Relaxed structures: P42/mnm NiF2(100) on I4/mmm Ca4Sb2O(001)

3 cells of NiF2(100) on 2 of Ca4Sb2O(001), with [010] along [010]; the film is strained by +2.0% and +1.3% in the plane and −1.5% along its normal. The learned potential PET-MAD placed the film on the substrate, for up to three pairs of terminations. DFT then relaxed up to 6 Å on each side of the interface, with the rest of the substrate held and the rest of the film rigid, and the same atoms of each slab alone.

The strained slab of P42/mnm NiF2(100) alone (48 F and 24 Ni atoms), relaxed in r2SCAN+rVV10:
72
Lattice="4.679 0 0 0 9.358 0 0 0 32" pbc="T T F"
F 0.705 1.554 7.11
F 0.702 4.672 7.111
F 0.702 7.793 7.112
Ni 1.368 3.113 8.051
Ni 1.366 6.233 8.051
Ni 1.367 9.352 8.052
F 2.364 1.554 8.912
F 2.365 4.674 8.912
F 2.364 7.792 8.912
F 4.662 3.114 9.444
F 4.662 6.233 9.444
F 4.663 9.352 9.445
Ni 3.738 1.554 10.326
Ni 3.738 4.673 10.326
Ni 3.738 7.793 10.326
F 2.821 3.114 11.217
F 2.821 6.233 11.216
F 2.82 9.352 11.216
F 0.482 1.554 11.703
F 0.484 4.673 11.7
F 0.483 7.792 11.703
Ni 1.392 3.113 12.592
Ni 1.392 6.233 12.592
Ni 1.392 9.352 12.592
F 2.303 1.555 13.493
F 2.303 4.674 13.493
F 2.303 7.793 13.493
F 4.642 3.116 13.964
F 4.642 6.236 13.964
F 4.642 9.355 13.964
Ni 3.732 1.555 14.865
Ni 3.732 4.674 14.865
Ni 3.732 7.793 14.865
F 2.82 3.112 15.767
F 2.82 6.231 15.767
F 2.82 9.35 15.767
F 0.481 1.552 16.237
F 0.481 4.671 16.237
F 0.481 7.79 16.237
Ni 1.392 3.113 17.14
Ni 1.392 6.233 17.14
Ni 1.392 9.352 17.14
F 2.303 1.555 18.041
F 2.303 4.674 18.041
F 2.303 7.793 18.041
F 4.642 3.116 18.512
F 4.642 6.236 18.512
F 4.642 9.355 18.512
Ni 3.732 1.555 19.413
Ni 3.732 4.674 19.413
Ni 3.732 7.793 19.413
F 2.824 3.113 20.299
F 2.824 6.233 20.299
F 2.824 9.352 20.299
F 0.475 1.557 20.775
F 0.475 4.676 20.775
F 0.475 7.795 20.775
Ni 1.393 3.116 21.659
Ni 1.393 6.235 21.659
Ni 1.393 9.354 21.659
F 2.322 1.556 22.543
F 2.322 4.675 22.543
F 2.322 7.794 22.543
F 0.051 3.115 23.09
F 0.051 6.234 23.09
F 0.051 9.353 23.09
Ni 3.666 1.554 23.948
Ni 3.666 4.674 23.948
Ni 3.666 7.793 23.948
F 3.095 3.113 24.912
F 3.095 6.232 24.912
F 3.095 9.351 24.912
